Relaxed crystal structures

ReCoSi (Ama2), relaxed in r2SCAN:
{"group": "Ama2", "cell": {"a": 7.506, "b": 8.083, "c": 4.604}, "sites": [["Re", "8c", 0.0639, 0.3322, 0], ["Co", "4b", 0.25, 0.0922, 0.76], ["Co", "4b", 0.25, 0.8433, 0.0193], ["Si", "4a", 0, 0, -0.0254], ["Si", "4b", 0.25, 0.0961, 0.2767]]}

ReCoOs (Ama2), relaxed in r2SCAN:
{"group": "Ama2", "cell": {"a": 4.252, "b": 4.61, "c": 7.999}, "sites": [["Re", "4b", 0.25, 0.3279, 0.333], ["Co", "4b", 0.25, 0.34, -0.0024], ["Os", "4b", 0.25, 0.3297, 0.6561]]}

ReCoOs (Ama2), no spin, relaxed in r2SCAN:
{"group": "Ama2", "cell": {"a": 4.222, "b": 4.611, "c": 7.973}, "sites": [["Re", "4b", 0.25, 0.3279, 0.333], ["Co", "4b", 0.25, 0.3443, -0.002], ["Os", "4b", 0.25, 0.3313, 0.6565]]}

CoOsIr (Ama2), relaxed in r2SCAN:
{"group": "Ama2", "cell": {"a": 4.268, "b": 4.583, "c": 7.973}, "sites": [["Ir", "4b", 0.25, 0.3245, 0.333], ["Co", "4b", 0.25, 0.3365, 0], ["Os", "4b", 0.25, 0.33, 0.6578]]}
